Relaxed point defects in TiZr4N (C2/c)

Each is one defect in a periodic cell, named by the atoms that it adds and removes. Nearby atoms may have rearranged, and its site needn't be the most stable one. Unless it was free, the lattice is the bulk crystal's, which may come from another functional.

Cu in place of one Zr atom (CuN8Ti8Zr31), relaxed in r2SCAN:
48
Lattice="2.7193 5.8268 -7.3658 2.7193 -5.8268 -7.3658 -5.2803 0 -14.7307" pbc="T T T"
N -1.188 0.055 -25.808
Zr 0.579 -0.708 -24.639
Ti -1.877 0.701 -23.934
Zr -1.566 -1.998 -22.472
Zr -1.456 3.888 -22.469
Zr 1.754 -1.008 -21.708
Zr -0.778 0.723 -20.975
Ti -3.238 -0.718 -20.213
Zr -0.286 -2.117 -19.562
Zr -0.337 3.673 -19.552
Zr -2.851 -3.844 -18.863
Zr 2.571 -0.998 -18.775
Zr -2.808 1.897 -18.778
N -3.925 0.021 -18.381
Zr 0.36 1.019 -18.03
Zr -2.14 -0.747 -17.25
Ti 0.776 -2.187 -16.567
Ti 0.741 3.628 -16.578
Ti -4.599 0.746 -16.525
Zr -1.687 -3.657 -15.894
Zr 3.662 -0.732 -15.816
Zr -1.732 2.191 -15.848
Zr 1.144 1.014 -15.135
N 0.087 -2.911 -14.73
N -5.264 0.017 -14.735
N 0.11 2.932 -14.722
Zr -1.008 -1.012 -14.342
Zr 2.034 3.562 -13.656
Zr 1.866 -2.15 -13.582
Zr -3.536 0.804 -13.609
Ti -0.584 -3.624 -12.882
Ti 4.758 -0.677 -12.916
Ti -0.522 2.218 -12.882
Zr 2.283 0.738 -12.212
Zr -0.186 -1.017 -11.418
N -1.265 -2.914 -11.041
N -1.241 2.923 -11.041
Zr 3.009 -1.874 -10.706
Zr -2.375 1.043 -10.693
Zr 2.972 3.96 -10.644
Zr 0.526 2.169 -9.885
Zr 0.516 -3.62 -9.838
Zr 0.933 -0.742 -8.547
Zr -1.539 1.018 -7.758
N 2.709 -0.053 -7.359
Cu 1.431 -4.12 -6.977
Zr 1.633 1.871 -6.969
Zr -0.417 0.759 -4.819

Cu in place of one Ti atom (CuN8Ti7Zr32), relaxed in r2SCAN:
48
Lattice="2.7193 5.8268 -7.3658 2.7193 -5.8268 -7.3658 -5.2803 0 -14.7307" pbc="T T T"
Ti -0.516 -0.708 -27.619
N -1.192 0.006 -25.79
Zr 0.598 -0.746 -24.649
Zr -1.469 -1.86 -22.453
Zr -1.466 3.939 -22.488
N -2.56 -5.82 -22.081
N -2.521 0.071 -22.094
Zr 1.673 -0.999 -21.712
Zr -0.807 0.764 -20.937
Cu -3.235 -1.145 -20.253
Zr -0.318 -2.159 -19.568
Zr -0.332 3.661 -19.559
Zr -2.827 -3.917 -18.813
Zr 2.574 -0.999 -18.795
Zr -2.811 1.888 -18.79
N 1.458 -2.892 -18.411
Zr 0.35 1.016 -18.019
Zr -2.155 -0.753 -17.333
Ti 0.771 -2.188 -16.573
Ti 0.758 3.638 -16.568
Ti -4.606 0.727 -16.527
Zr -1.703 -3.661 -15.882
Zr 3.65 -0.746 -15.859
Zr -1.709 2.184 -15.88
Zr 1.17 1.035 -15.101
N 0.08 -2.91 -14.737
N 0.071 2.935 -14.73
Zr -1.011 -1.007 -14.362
Zr 1.86 -2.165 -13.582
Zr -3.487 0.757 -13.566
Zr 1.846 3.668 -13.574
Ti -0.595 -3.614 -12.888
Ti -0.595 2.212 -12.888
Zr 2.296 0.756 -12.209
Zr -0.18 -1.007 -11.414
N -1.271 -2.91 -11.039
Zr 2.994 -1.888 -10.654
Zr -2.361 1.035 -10.674
Zr 2.998 3.967 -10.688
Zr 0.512 -3.661 -9.893
Zr 0.518 2.184 -9.895
Ti 3.415 0.726 -9.249
Zr 0.964 -0.753 -8.443
Zr -1.541 1.016 -7.757
Zr 1.635 -3.917 -6.963
Zr 1.62 1.888 -6.985
Zr -0.384 0.764 -4.839
N 1.33 0.071 -3.681

Cu in place of one N atom (CuN7Ti8Zr32), relaxed in r2SCAN:
48
Lattice="2.7193 5.8268 -7.3658 2.7193 -5.8268 -7.3658 -5.2803 0 -14.7307" pbc="T T T"
Ti -0.523 -1.02 -27.508
N -1.173 -0.046 -25.81
Zr 0.597 -0.815 -24.649
Ti -1.828 0.693 -23.968
Zr -1.54 -1.993 -22.45
Zr -1.392 3.931 -22.481
N -2.514 0.021 -22.144
Zr 1.634 -1.042 -21.747
Zr -0.756 0.734 -20.981
Zr -0.351 -2.159 -19.532
Zr -0.312 3.625 -19.549
Zr -2.765 -4.022 -18.921
Zr 2.533 -1.001 -18.78
Zr -2.751 1.883 -18.822
N -3.882 -0.041 -18.484
N 1.442 -2.906 -18.392
Zr 0.361 0.994 -18.02
Zr -2.105 -0.791 -17.302
Ti -4.526 0.763 -16.75
Ti 0.79 -2.202 -16.56
Ti 0.801 3.594 -16.539
Zr -1.693 -3.686 -15.92
Zr 3.639 -0.837 -15.886
Zr -1.698 2.079 -15.874
Zr 1.161 1.006 -15.07
N 0.091 -2.957 -14.74
N 0.028 2.89 -14.716
Zr -0.97 -1.069 -14.374
Zr 1.875 -2.169 -13.592
Zr 1.669 3.763 -13.502
Zr -3.216 0.691 -13.44
Ti -0.576 -3.659 -12.882
Ti -0.639 2.181 -12.856
Zr 2.324 0.714 -12.181
Zr -0.184 -1.031 -11.445
N -1.242 -2.939 -11.031
Zr 2.975 -1.947 -10.664
Zr 3.041 3.891 -10.678
Zr -2.327 1.01 -10.613
Zr 0.546 -3.724 -9.922
Zr 0.535 2.166 -9.928
Zr 0.952 -0.681 -8.529
Zr -1.547 0.992 -7.735
Cu 2.55 -5.164 -7.132
Zr 1.688 1.937 -7.033
Zr 1.121 -3.282 -6.914
Ti 2.041 -0.69 -5.595
Zr -0.395 0.801 -4.826
